Relaxed structures from a DFT study of the reaction O-H* + SiH4 → O-SiH3* + H2 (first ligand exchange) on α-cristobalite SiO2(101) with 4.9 single silanols per nm²

They can include metastable forms and reference structures, such as a clean host or a free molecule. Learned potentials proposed many of the starting structures, and made any amorphous part.

A slab (H20O64Si33), relaxed in r2SCAN+rVV10 with the first 40 atoms held:
117
Lattice="12.8567 0 0 -2.0524 12.6918 0 0 0 27.5" pbc="T T F"
H 7.08 2.814 6
H 3.353 5.987 6
H -0.375 9.16 6
H 8.755 12.333 6
H 1.73 0.184 6.474
H 10.859 3.357 6.474
H 7.132 6.53 6.474
H 3.405 9.703 6.474
O 5.86 1.102 7.332
O 2.133 4.275 7.332
O 11.262 7.448 7.332
O 7.535 10.621 7.332
Si 6.589 2.542 7.355
Si 2.862 5.715 7.355
Si -0.866 8.888 7.355
Si 8.264 12.061 7.355
Si 2.254 0.295 7.843
O 9.267 0.518 7.773
Si 11.383 3.467 7.843
O 5.539 3.691 7.773
Si 7.656 6.64 7.843
O 1.812 6.864 7.773
Si 3.929 9.813 7.843
O 10.941 10.037 7.773
O 0 2.816 7.898
O 9.129 5.989 7.898
O 5.402 9.162 7.898
O 1.675 12.335 7.898
Si 5.232 0.017 8.345
O 2.383 1.84 8.29
Si 1.505 3.19 8.345
O 11.512 5.013 8.29
Si 10.634 6.363 8.345
O 7.785 8.186 8.29
Si 6.907 9.536 8.345
O 4.058 11.358 8.29
O 7.806 2.577 8.414
O 4.078 5.75 8.414
O 0.351 8.923 8.414
O 9.481 12.096 8.414
Si 9.105 1.719 8.854
O 10.407 2.675 8.863
Si 5.378 4.892 8.853
O 6.68 5.848 8.863
Si 1.65 8.065 8.852
O 2.953 9.02 8.864
Si 10.78 11.238 8.854
O -0.775 12.194 8.863
O 5.248 0.658 9.824
O 1.52 3.83 9.825
O 10.652 7.004 9.824
O 6.926 10.18 9.823
O 1.455 7.491 10.349
O 8.916 1.148 10.354
O 5.187 4.319 10.352
O 10.589 10.665 10.353
O 0.053 2.182 11.248
O 9.184 5.354 11.244
O 5.464 8.528 11.242
O 1.722 11.706 11.245
Si 4.569 0.426 11.264
Si 0.843 3.596 11.265
Si 9.974 6.769 11.263
Si 6.249 9.945 11.263
O 3.558 1.642 11.591
O -0.17 4.811 11.593
O 8.96 7.982 11.59
O 5.233 11.155 11.591
Si 9.379 1.363 11.893
Si 5.653 4.535 11.89
Si 1.926 7.712 11.884
Si 11.054 10.881 11.891
O 7.124 3.929 12.146
O 3.399 7.107 12.128
O -0.332 10.274 12.148
O 10.85 0.757 12.15
O 2.044 9.28 12.248
O 9.496 2.93 12.263
O 5.771 6.102 12.258
O -1.686 12.448 12.259
O 5.728 0.444 12.392
Si 12.397 1.137 12.385
O 2.002 3.62 12.395
Si 8.67 4.31 12.382
O 11.132 6.79 12.394
Si 4.945 7.482 12.374
O 7.406 9.966 12.393
Si 1.214 10.657 12.38
Si 3.325 2.758 12.745
Si -0.4 5.931 12.743
Si 8.728 9.1 12.743
Si 4.998 12.273 12.743
O 8.32 0.579 12.834
O 4.596 3.754 12.835
O 0.871 6.928 12.83
O 9.997 10.097 12.835
O -0.229 1.815 13.848
O 8.898 4.995 13.844
O 5.172 8.158 13.842
O 1.447 11.332 13.845
H 0.675 1.772 14.189
O 2.976 2.03 14.159
H 9.798 4.94 14.193
O -0.743 5.215 14.164
H 6.076 8.109 14.185
O 8.374 8.37 14.156
H 2.347 11.272 14.193
O 4.648 11.544 14.157
H 3.373 1.17 14.333
H 8.762 7.505 14.322
H 5.034 10.678 14.324
H -0.326 4.369 14.358
H 3.153 5.889 14.789
H 2.435 8.195 15.07
Si 2.75 6.927 15.768
H 1.546 6.464 16.499
H 3.852 7.154 16.733

A slab (H20O64Si33), relaxed in r2SCAN+rVV10 with the first 40 atoms held:
117
Lattice="12.8567 0 0 -2.0524 12.6918 0 0 0 27.5" pbc="T T F"
H 7.08 2.814 6
H 3.353 5.987 6
H -0.375 9.16 6
H 8.755 12.333 6
H 1.73 0.184 6.474
H 10.859 3.357 6.474
H 7.132 6.53 6.474
H 3.405 9.703 6.474
O 5.86 1.102 7.332
O 2.133 4.275 7.332
O 11.262 7.448 7.332
O 7.535 10.621 7.332
Si 6.589 2.542 7.355
Si 2.862 5.715 7.355
Si -0.866 8.888 7.355
Si 8.264 12.061 7.355
Si 2.254 0.295 7.843
O 9.267 0.518 7.773
Si 11.383 3.467 7.843
O 5.539 3.691 7.773
Si 7.656 6.64 7.843
O 1.812 6.864 7.773
Si 3.929 9.813 7.843
O 10.941 10.037 7.773
O 0 2.816 7.898
O 9.129 5.989 7.898
O 5.402 9.162 7.898
O 1.675 12.335 7.898
Si 5.232 0.017 8.345
O 2.383 1.84 8.29
Si 1.505 3.19 8.345
O 11.512 5.013 8.29
Si 10.634 6.363 8.345
O 7.785 8.186 8.29
Si 6.907 9.536 8.345
O 4.058 11.358 8.29
O 7.806 2.577 8.414
O 4.078 5.75 8.414
O 0.351 8.923 8.414
O 9.481 12.096 8.414
Si 9.099 1.718 8.849
O 10.408 2.668 8.867
Si 5.38 4.893 8.852
O 6.681 5.849 8.862
Si 1.651 8.065 8.855
O 2.953 9.02 8.863
Si 10.779 11.239 8.854
O -0.774 12.193 8.865
O 5.248 0.663 9.82
O 1.533 3.799 9.84
O 10.665 6.998 9.826
O 6.941 10.182 9.82
O 8.849 1.145 10.339
O 5.206 4.325 10.353
O 1.464 7.501 10.358
O 10.58 10.68 10.359
O 9.26 5.287 11.235
O 5.484 8.501 11.21
O 1.757 11.688 11.244
Si 4.59 0.417 11.268
O 0.084 2.16 11.299
Si 0.896 3.565 11.301
Si 10.008 6.724 11.268
Si 6.268 9.917 11.256
O 3.576 1.62 11.62
O -0.115 4.784 11.624
O 8.965 7.91 11.608
O 5.243 11.113 11.598
Si 9.367 1.308 11.861
Si 5.688 4.54 11.886
Si 1.945 7.71 11.893
Si 11.052 10.859 11.899
O 10.838 0.662 11.991
O 7.16 3.927 12.127
O 3.419 7.102 12.128
O -0.323 10.266 12.115
O 9.511 2.861 12.281
O 5.807 6.107 12.264
O 2.054 9.275 12.279
O -1.715 12.414 12.338
O 5.769 0.431 12.375
Si 12.348 1.098 12.362
O 2.049 3.571 12.431
Si 8.713 4.263 12.377
O 11.168 6.762 12.394
Si 4.966 7.478 12.363
O 7.429 9.919 12.384
Si 1.219 10.653 12.377
Si 8.741 9.044 12.744
Si 5.009 12.231 12.747
O 8.356 0.511 12.846
Si 3.397 2.736 12.79
O 4.635 3.774 12.833
Si -0.359 5.913 12.759
O 0.901 6.921 12.845
O 10.018 10.033 12.832
O 12.464 1.843 13.808
O 8.95 4.952 13.836
O 5.188 8.19 13.815
O 1.391 11.349 13.839
O 3.283 2.037 14.241
H 9.857 4.91 14.17
O -0.707 5.201 14.183
H 6.086 8.132 14.17
O 8.393 8.329 14.166
H 2.292 11.386 14.189
O 4.64 11.505 14.156
H 3.05 1.104 14.269
H 8.753 7.448 14.316
H 4.956 10.603 14.282
H -0.252 4.375 14.376
H 12.203 1.327 14.576
H 9.06 12.264 14.865
H 7.237 10.76 15.304
Si 7.986 11.919 15.834
H 9.147 0.395 16.008
H 8.619 11.564 17.124

A slab (H20O64Si33), relaxed in r2SCAN+rVV10 with the first 40 atoms held:
117
Lattice="12.8567 0 0 -2.0524 12.6918 0 0 0 27.5" pbc="T T F"
H 7.08 2.814 6
H 3.353 5.987 6
H -0.375 9.16 6
H 8.755 12.333 6
H 1.73 0.184 6.474
H 10.859 3.357 6.474
H 7.132 6.53 6.474
H 3.405 9.703 6.474
O 5.86 1.102 7.332
O 2.133 4.275 7.332
O 11.262 7.448 7.332
O 7.535 10.621 7.332
Si 6.589 2.542 7.355
Si 2.862 5.715 7.355
Si -0.866 8.888 7.355
Si 8.264 12.061 7.355
Si 2.254 0.295 7.843
O 9.267 0.518 7.773
Si 11.383 3.467 7.843
O 5.539 3.691 7.773
Si 7.656 6.64 7.843
O 1.812 6.864 7.773
Si 3.929 9.813 7.843
O 10.941 10.037 7.773
O 0 2.816 7.898
O 9.129 5.989 7.898
O 5.402 9.162 7.898
O 1.675 12.335 7.898
Si 5.232 0.017 8.345
O 2.383 1.84 8.29
Si 1.505 3.19 8.345
O 11.512 5.013 8.29
Si 10.634 6.363 8.345
O 7.785 8.186 8.29
Si 6.907 9.536 8.345
O 4.058 11.358 8.29
O 7.806 2.577 8.414
O 4.078 5.75 8.414
O 0.351 8.923 8.414
O 9.481 12.096 8.414
Si 9.105 1.719 8.852
O 10.408 2.674 8.863
Si 5.378 4.892 8.854
O 6.68 5.848 8.863
Si 1.651 8.065 8.854
O 2.952 9.021 8.863
Si 10.78 11.238 8.853
O -0.775 12.194 8.863
O 5.248 0.659 9.824
O 1.521 3.833 9.823
O 10.65 7.007 9.822
O 6.921 10.176 9.825
O 8.91 1.148 10.35
O 5.19 4.317 10.352
O 1.462 7.492 10.353
O 10.591 10.661 10.351
O 9.178 5.36 11.242
O 1.724 11.706 11.247
Si 4.569 0.427 11.264
O 0.061 2.186 11.251
Si 0.846 3.603 11.265
Si 9.969 6.774 11.261
O 5.451 8.534 11.252
Si 6.243 9.946 11.266
O 3.559 1.644 11.589
O -0.168 4.816 11.593
O 8.955 7.987 11.588
O 5.234 11.164 11.594
Si 9.382 1.37 11.884
Si 5.654 4.537 11.89
Si 1.926 7.711 11.891
Si 11.056 10.877 11.888
O 10.854 0.764 12.13
O -0.33 10.273 12.148
O 7.124 3.931 12.153
O 3.395 7.102 12.154
O 9.5 2.937 12.25
O 5.771 6.106 12.252
O 2.045 9.279 12.256
O -1.685 12.446 12.25
O 5.728 0.449 12.393
Si 12.4 1.134 12.377
O 2.005 3.627 12.394
Si 8.671 4.315 12.381
O 11.128 6.796 12.39
Si 4.942 7.483 12.386
O 7.403 9.968 12.395
Si 1.216 10.657 12.383
Si 3.326 2.761 12.743
Si -0.405 5.935 12.743
Si 8.726 9.103 12.743
Si 5.002 12.284 12.743
O 8.326 0.588 12.831
O 4.597 3.756 12.835
O 0.865 6.933 12.834
O 9.999 10.095 12.832
O 8.908 4.996 13.842
O 1.448 11.335 13.846
O -0.228 1.796 13.851
O 5.176 8.152 13.852
H 0.679 1.757 14.185
O 2.97 2.033 14.156
H 9.814 4.952 14.178
O -0.765 5.215 14.158
H 6.081 8.107 14.189
O 8.375 8.375 14.157
H 2.348 11.279 14.194
O 4.653 11.573 14.165
H 3.377 1.179 14.337
H 8.772 7.515 14.331
H -0.348 4.371 14.359
H 5.104 10.752 14.386
H 8.695 12.122 14.672
H 9.925 1.673 15.127
Si 10.252 0.355 15.718
H 6.973 12.472 16.328
H 11.288 0.524 16.764

A slab (H20O64Si33), relaxed in r2SCAN+rVV10 with the first 40 atoms held:
117
Lattice="12.8567 0 0 -2.0524 12.6918 0 0 0 27.5" pbc="T T F"
H 7.08 2.814 6
H 3.353 5.987 6
H -0.375 9.16 6
H 8.755 12.333 6
H 1.73 0.184 6.474
H 10.859 3.357 6.474
H 7.132 6.53 6.474
H 3.405 9.703 6.474
O 5.86 1.102 7.332
O 2.133 4.275 7.332
O 11.262 7.448 7.332
O 7.535 10.621 7.332
Si 6.589 2.542 7.355
Si 2.862 5.715 7.355
Si -0.866 8.888 7.355
Si 8.264 12.061 7.355
Si 2.254 0.294 7.843
O 9.266 0.518 7.774
Si 11.383 3.467 7.843
O 5.539 3.691 7.774
Si 7.656 6.64 7.843
O 1.812 6.864 7.774
Si 3.929 9.813 7.843
O 10.942 10.037 7.774
O 0 2.816 7.898
O 9.129 5.989 7.898
O 5.402 9.162 7.898
O 1.675 12.335 7.898
Si 5.232 0.017 8.345
O 2.383 1.84 8.29
Si 1.505 3.19 8.345
O 11.512 5.013 8.29
Si 10.634 6.363 8.345
O 7.785 8.186 8.29
Si 6.907 9.536 8.345
O 4.058 11.358 8.29
O 7.806 2.577 8.414
O 4.078 5.75 8.414
O 0.351 8.923 8.414
O 9.48 12.096 8.414
Si 9.106 1.719 8.853
O 10.407 2.675 8.864
Si 5.378 4.892 8.853
O 6.679 5.848 8.864
Si 1.651 8.065 8.852
O 2.953 9.021 8.863
Si 10.78 11.238 8.853
O -0.775 12.194 8.863
O 5.246 0.661 9.823
O 1.518 3.832 9.825
O 10.65 7.007 9.823
O 6.923 10.182 9.823
O 1.458 7.49 10.349
O 8.919 1.146 10.353
O 5.191 4.313 10.35
O 10.593 10.659 10.351
O 9.173 5.37 11.247
O 1.714 11.721 11.249
Si 4.564 0.438 11.263
O 0.044 2.198 11.257
Si 0.839 3.609 11.267
Si 9.968 6.781 11.262
O 5.454 8.545 11.252
Si 6.245 9.958 11.265
O 3.559 1.659 11.589
O -0.166 4.83 11.593
O 8.961 8 11.585
O 5.237 11.176 11.593
Si 9.383 1.372 11.89
Si 5.655 4.54 11.887
Si 1.929 7.721 11.881
Si 11.057 10.886 11.887
O 3.398 7.111 12.137
O 10.849 0.761 12.158
O 9.502 2.942 12.245
O 7.124 3.933 12.155
O 5.774 6.11 12.236
O 2.049 9.29 12.233
O -0.332 10.278 12.156
O -1.683 12.456 12.238
O 5.723 0.458 12.393
Si 12.398 1.141 12.387
O 1.998 3.633 12.397
Si 8.671 4.317 12.382
O 11.126 6.802 12.394
Si 4.945 7.486 12.376
O 7.403 9.977 12.396
Si 1.215 10.663 12.382
Si 3.324 2.773 12.744
Si -0.401 5.949 12.743
Si 8.727 9.114 12.741
Si 4.997 12.294 12.744
O 8.318 0.601 12.835
O 4.595 3.768 12.835
O 0.868 6.948 12.831
O 9.996 10.111 12.834
O 8.909 4.988 13.848
O 1.454 11.326 13.85
O -0.218 1.796 13.857
O 5.18 8.139 13.852
H 0.691 1.759 14.184
O 2.971 2.049 14.16
H 9.813 4.936 14.186
O -0.749 5.242 14.167
H 6.09 8.103 14.179
O 8.372 8.385 14.154
H 2.359 11.277 14.187
O 4.639 11.578 14.162
H 8.791 7.539 14.344
H 3.395 1.207 14.356
H -0.276 4.439 14.406
H 5.088 10.757 14.386
H 3.118 5.892 14.775
H 2.439 8.208 15.076
Si 2.728 6.927 15.761
H 1.51 6.476 16.479
H 3.824 7.122 16.738

A slab (H18O64Si33), relaxed in r2SCAN+rVV10 with the first 40 atoms held:
115
Lattice="12.8567 0 0 -2.0524 12.6918 0 0 0 27.5" pbc="T T F"
H 7.08 2.814 6
H 3.353 5.987 6
H -0.375 9.16 6
H 8.755 12.333 6
H 1.73 0.184 6.474
H 10.859 3.357 6.474
H 7.132 6.53 6.474
H 3.405 9.703 6.474
O 5.86 1.102 7.332
O 2.133 4.275 7.332
O 11.262 7.448 7.332
O 7.535 10.621 7.332
Si 6.589 2.542 7.355
Si 2.862 5.715 7.355
Si -0.866 8.888 7.355
Si 8.264 12.061 7.355
Si 2.254 0.295 7.843
O 9.267 0.518 7.773
Si 11.383 3.467 7.843
O 5.539 3.691 7.773
Si 7.656 6.64 7.843
O 1.812 6.864 7.773
Si 3.929 9.813 7.843
O 10.941 10.037 7.773
O 0 2.816 7.898
O 9.129 5.989 7.898
O 5.402 9.162 7.898
O 1.675 12.335 7.898
Si 5.232 0.017 8.345
O 2.383 1.84 8.29
Si 1.505 3.19 8.345
O 11.512 5.013 8.29
Si 10.634 6.363 8.345
O 7.785 8.186 8.29
Si 6.907 9.536 8.345
O 4.058 11.358 8.29
O 7.806 2.577 8.414
O 4.078 5.75 8.414
O 0.351 8.923 8.414
O 9.481 12.096 8.414
Si 10.775 11.237 8.85
Si 9.107 1.72 8.853
O 10.408 2.676 8.863
Si 5.379 4.894 8.852
O 6.681 5.848 8.863
Si 1.65 8.065 8.854
O 2.952 9.021 8.864
O -0.774 12.187 8.866
O 5.24 0.627 9.843
O 1.531 3.824 9.826
O 10.668 7.009 9.82
O 6.935 10.18 9.82
O 10.53 10.665 10.339
O 8.927 1.154 10.354
O 5.195 4.329 10.355
O 1.46 7.495 10.356
O 0.107 2.125 11.237
O 9.218 5.326 11.213
O 5.459 8.523 11.219
Si 4.599 0.398 11.306
Si 0.865 3.557 11.266
Si 9.995 6.747 11.256
Si 6.259 9.933 11.258
O 1.733 11.687 11.306
O -0.169 4.751 11.603
O 8.965 7.942 11.591
O 5.252 11.145 11.594
O 3.606 1.626 11.652
Si 9.404 1.361 11.889
Si 5.679 4.552 11.885
Si 1.927 7.686 11.896
Si 11.036 10.833 11.865
O -0.352 10.186 12.011
O 10.876 0.747 12.132
O 7.148 3.937 12.131
O 3.407 7.093 12.135
O 9.524 2.926 12.274
O 5.795 6.118 12.26
O 2.022 9.246 12.307
O -1.675 12.39 12.277
O 5.762 0.4 12.43
Si 12.428 1.094 12.377
O 2.022 3.589 12.396
Si 8.696 4.306 12.367
O 11.153 6.759 12.385
Si 4.95 7.49 12.366
O 7.418 9.929 12.386
Si 1.161 10.609 12.372
Si -0.392 5.882 12.743
Si 8.73 9.056 12.745
O 8.348 0.587 12.832
Si 3.365 2.773 12.771
O 4.629 3.777 12.84
O 0.886 6.871 12.831
O 10.005 10.048 12.835
Si 5.052 12.246 12.771
O -0.199 1.786 13.836
O 8.921 5.02 13.817
O 5.165 8.196 13.821
O 1.251 11.263 13.836
H 0.698 1.731 14.191
O 3.021 2.125 14.224
H 9.821 4.969 14.169
O -0.746 5.165 14.163
H 6.068 8.17 14.168
O 8.379 8.317 14.153
H 4.935 10.556 14.232
O 4.854 11.516 14.202
H -0.386 4.284 14.314
H 8.696 7.414 14.267
H 3.678 1.57 14.655
Si 1.721 11.325 15.399
H 2.365 12.643 15.636
H 2.666 10.234 15.716
H 0.519 11.227 16.258

A slab (H18O64Si33), relaxed in r2SCAN+rVV10 with the first 40 atoms held:
115
Lattice="12.8567 0 0 -2.0524 12.6918 0 0 0 27.5" pbc="T T F"
H 7.08 2.814 6
H 3.353 5.987 6
H -0.375 9.16 6
H 8.755 12.333 6
H 1.73 0.184 6.474
H 10.859 3.357 6.474
H 7.132 6.53 6.474
H 3.405 9.703 6.474
O 5.86 1.102 7.332
O 2.133 4.275 7.332
O 11.262 7.448 7.332
O 7.535 10.621 7.332
Si 6.589 2.542 7.355
Si 2.862 5.715 7.355
Si -0.866 8.888 7.355
Si 8.264 12.061 7.355
Si 2.254 0.295 7.843
O 9.267 0.518 7.773
Si 11.383 3.467 7.843
O 5.539 3.691 7.773
Si 7.656 6.64 7.843
O 1.812 6.864 7.773
Si 3.929 9.813 7.843
O 10.941 10.037 7.773
O 0 2.816 7.898
O 9.129 5.989 7.898
O 5.402 9.162 7.898
O 1.675 12.335 7.898
Si 5.232 0.017 8.345
O 2.383 1.84 8.29
Si 1.505 3.19 8.345
O 11.512 5.013 8.29
Si 10.634 6.363 8.345
O 7.785 8.186 8.29
Si 6.907 9.536 8.345
O 4.058 11.358 8.29
O 7.806 2.577 8.414
O 4.078 5.75 8.414
O 0.351 8.923 8.414
O 9.481 12.096 8.414
Si 9.107 1.721 8.85
O 10.408 2.676 8.863
Si 5.378 4.891 8.853
O 6.679 5.848 8.863
Si 1.65 8.065 8.853
O 2.952 9.02 8.864
Si 10.779 11.238 8.852
O -0.774 12.192 8.864
O 5.255 0.651 9.827
O 1.529 3.835 9.822
O 10.664 7.01 9.82
O 6.902 10.168 9.832
O 5.19 4.304 10.347
O 8.927 1.151 10.351
O 1.453 7.493 10.352
O 10.575 10.669 10.351
O 0.083 2.169 11.238
O 9.174 5.369 11.222
O 1.743 11.684 11.247
Si 4.582 0.408 11.268
Si 0.859 3.59 11.263
Si 9.979 6.774 11.254
O 5.454 8.539 11.299
Si 6.251 9.948 11.291
O 3.564 1.619 11.594
O -0.164 4.793 11.595
O 8.974 7.993 11.578
O 5.255 11.173 11.637
Si 9.408 1.389 11.879
Si 5.662 4.524 11.882
Si 1.926 7.691 11.89
Si 11.058 10.874 11.883
O 10.871 0.767 12.143
O 7.136 3.919 12.135
O 3.393 7.071 12.127
O -0.328 10.253 12.102
O 9.533 2.958 12.235
O 5.777 6.092 12.237
O 2.047 9.257 12.274
O -1.669 12.438 12.264
O 5.735 0.431 12.402
Si 12.421 1.132 12.379
O 2.02 3.613 12.39
Si 8.678 4.322 12.362
O 11.132 6.776 12.389
Si 4.933 7.46 12.401
O 7.43 9.967 12.398
Si 1.213 10.633 12.368
Si 3.339 2.744 12.741
Si -0.402 5.914 12.743
Si 8.745 9.094 12.747
O 8.345 0.634 12.836
O 4.613 3.736 12.83
O 0.867 6.912 12.834
O 10.014 10.095 12.842
Si 5.035 12.313 12.767
O -0.204 1.818 13.84
O 8.907 5.008 13.824
O 1.405 11.318 13.838
O 5.105 8.071 13.894
H 0.701 1.775 14.179
O 2.989 2.016 14.157
H 9.81 4.961 14.167
O -0.755 5.187 14.158
H 6.007 8.167 14.223
O 8.419 8.345 14.152
O 4.785 11.642 14.211
H 3.359 1.139 14.304
H -0.375 4.317 14.319
H 8.741 7.444 14.264
H 2.247 11.141 14.271
H 6.702 10.31 15.298
Si 5.526 11.157 15.599
H 4.528 10.389 16.374
H 5.954 12.349 16.366

A slab (H18O64Si33), relaxed in r2SCAN+rVV10 with the first 40 atoms held:
115
Lattice="12.8567 0 0 -2.0524 12.6918 0 0 0 27.5" pbc="T T F"
H 7.08 2.814 6
H 3.353 5.987 6
H -0.375 9.16 6
H 8.755 12.333 6
H 1.73 0.184 6.474
H 10.859 3.357 6.474
H 7.132 6.53 6.474
H 3.405 9.703 6.474
O 5.86 1.102 7.332
O 2.133 4.275 7.332
O 11.262 7.448 7.332
O 7.535 10.621 7.332
Si 6.589 2.542 7.355
Si 2.862 5.715 7.355
Si -0.866 8.888 7.355
Si 8.264 12.061 7.355
Si 2.254 0.295 7.843
O 9.267 0.518 7.773
Si 11.383 3.467 7.843
O 5.539 3.691 7.773
Si 7.656 6.64 7.843
O 1.812 6.864 7.773
Si 3.929 9.813 7.843
O 10.941 10.037 7.773
O 0 2.816 7.898
O 9.129 5.989 7.898
O 5.402 9.162 7.898
O 1.675 12.335 7.898
Si 5.232 0.017 8.345
O 2.383 1.84 8.29
Si 1.505 3.19 8.345
O 11.512 5.013 8.29
Si 10.634 6.363 8.345
O 7.785 8.186 8.29
Si 6.907 9.536 8.345
O 4.058 11.358 8.29
O 7.806 2.577 8.414
O 4.078 5.75 8.414
O 0.351 8.923 8.414
O 9.481 12.096 8.414
Si 9.108 1.721 8.849
Si 10.777 11.238 8.85
O 10.408 2.678 8.863
Si 5.378 4.891 8.853
O 6.679 5.848 8.863
Si 1.649 8.065 8.854
O 2.952 9.02 8.865
O -0.774 12.19 8.865
O 5.254 0.633 9.835
O 1.536 3.835 9.822
O 10.666 7.013 9.819
O 6.911 10.169 9.83
O 8.936 1.151 10.349
O 5.195 4.305 10.347
O 10.552 10.665 10.343
O 1.446 7.503 10.356
O 0.124 2.143 11.237
O 9.193 5.358 11.216
Si 4.609 0.409 11.293
Si 0.877 3.576 11.266
Si 9.99 6.767 11.256
O 5.465 8.544 11.298
Si 6.264 9.952 11.291
O 1.75 11.695 11.306
O 3.597 1.627 11.613
O -0.162 4.765 11.604
O 8.978 7.976 11.594
O 5.272 11.178 11.636
Si 9.431 1.384 11.874
Si 5.68 4.528 11.878
Si 1.929 7.679 11.892
Si 11.063 10.848 11.867
O -0.324 10.205 12.032
O 10.897 0.761 12.125
O 7.152 3.915 12.124
O 3.402 7.064 12.1
O 9.556 2.954 12.232
O 5.796 6.098 12.228
O 2.039 9.237 12.318
O -1.648 12.409 12.264
O 5.773 0.439 12.412
Si 12.448 1.108 12.373
O 2.038 3.613 12.393
Si 8.695 4.313 12.357
O 11.149 6.765 12.385
Si 4.939 7.458 12.387
O 7.444 9.965 12.398
Si 1.198 10.613 12.376
Si -0.394 5.893 12.744
O 8.374 0.636 12.834
Si 3.363 2.756 12.752
O 4.632 3.752 12.84
O 0.884 6.881 12.836
Si 8.751 9.085 12.754
O 10.032 10.073 12.843
Si 5.068 12.31 12.779
O -0.18 1.789 13.838
O 8.917 5 13.819
O 1.355 11.317 13.84
O 5.085 8.06 13.886
H 0.726 1.755 14.173
O 3.012 2.038 14.174
H 9.818 4.952 14.166
O -0.752 5.178 14.164
H 5.979 8.169 14.231
O 8.417 8.353 14.167
O 4.88 11.635 14.213
H -0.368 4.311 14.333
H 8.734 7.451 14.287
H 3.438 1.193 14.355
H 1.604 10.751 14.575
Si 4.853 10.925 15.673
H 5.998 10.001 15.826
H 3.578 10.181 15.827
H 4.924 11.971 16.719

A slab (H18O64Si33), relaxed in r2SCAN+rVV10 with the first 40 atoms held:
115
Lattice="12.8567 0 0 -2.0524 12.6918 0 0 0 27.5" pbc="T T F"
H 7.08 2.814 6
H 3.353 5.987 6
H -0.375 9.16 6
H 8.755 12.333 6
H 1.73 0.184 6.474
H 10.859 3.357 6.474
H 7.132 6.53 6.474
H 3.405 9.703 6.474
O 5.86 1.102 7.332
O 2.133 4.275 7.332
O 11.262 7.448 7.332
O 7.535 10.621 7.332
Si 6.589 2.542 7.355
Si 2.862 5.715 7.355
Si -0.866 8.888 7.355
Si 8.264 12.061 7.355
Si 2.254 0.294 7.843
O 9.266 0.518 7.774
Si 11.383 3.467 7.843
O 5.539 3.691 7.774
Si 7.656 6.64 7.843
O 1.812 6.864 7.774
Si 3.929 9.813 7.843
O 10.942 10.037 7.774
O 0 2.816 7.898
O 9.129 5.989 7.898
O 5.402 9.162 7.898
O 1.675 12.335 7.898
Si 5.232 0.017 8.345
O 2.383 1.84 8.29
Si 1.505 3.19 8.345
O 11.512 5.013 8.29
Si 10.634 6.363 8.345
O 7.785 8.186 8.29
Si 6.907 9.536 8.345
O 4.058 11.358 8.29
O 7.806 2.577 8.414
O 4.078 5.75 8.414
O 0.351 8.923 8.414
O 9.48 12.096 8.414
Si 10.775 11.237 8.849
Si 9.107 1.719 8.852
O 10.408 2.676 8.864
Si 5.379 4.893 8.852
O 6.681 5.848 8.863
Si 1.65 8.065 8.854
O 2.952 9.02 8.864
O -0.774 12.188 8.866
O 5.245 0.632 9.84
O 1.529 3.822 9.829
O 10.665 7.008 9.822
O 6.935 10.183 9.82
O 10.533 10.657 10.335
O 8.926 1.146 10.351
O 5.195 4.328 10.355
O 1.461 7.494 10.354
O 0.107 2.132 11.25
O 9.229 5.324 11.226
O 5.481 8.514 11.224
Si 4.607 0.4 11.303
Si 0.872 3.559 11.275
Si 10.001 6.747 11.263
Si 6.268 9.931 11.261
O 1.746 11.687 11.297
O -0.156 4.757 11.619
O 8.971 7.94 11.606
O 5.252 11.134 11.606
O 3.609 1.622 11.652
Si 9.413 1.348 11.883
Si 5.69 4.543 11.883
Si 1.942 7.687 11.89
Si 11.052 10.83 11.856
O -0.336 10.18 11.999
O 10.884 0.729 12.116
O 7.159 3.924 12.118
O 3.42 7.087 12.119
O 9.538 2.914 12.262
O 5.808 6.108 12.263
O 2.044 9.248 12.299
O -1.655 12.387 12.259
O 5.772 0.405 12.425
Si 12.434 1.083 12.375
O 2.032 3.587 12.402
Si 8.706 4.291 12.367
O 11.164 6.765 12.388
Si 4.963 7.48 12.365
O 7.432 9.938 12.384
Si 1.176 10.607 12.361
Si 8.742 9.066 12.749
O 8.359 0.578 12.83
Si 3.375 2.769 12.774
O 4.643 3.769 12.841
Si -0.378 5.897 12.751
O 0.902 6.882 12.834
O 10.025 10.05 12.834
Si 5.056 12.246 12.774
O -0.205 1.747 13.847
O 8.922 4.982 13.828
O 5.165 8.182 13.824
O 1.268 11.264 13.825
H 0.687 1.681 14.21
O 3.039 2.12 14.228
H 9.816 4.918 14.189
O -0.734 5.203 14.181
H 6.063 8.151 14.181
O 8.386 8.35 14.167
O 4.848 11.53 14.211
H 8.76 7.478 14.332
H 4.931 10.571 14.251
H -0.297 4.373 14.396
H 3.704 1.572 14.656
Si 1.697 11.228 15.401
H 2.665 10.142 15.665
H 2.296 12.543 15.743
H 0.48 11.032 16.221
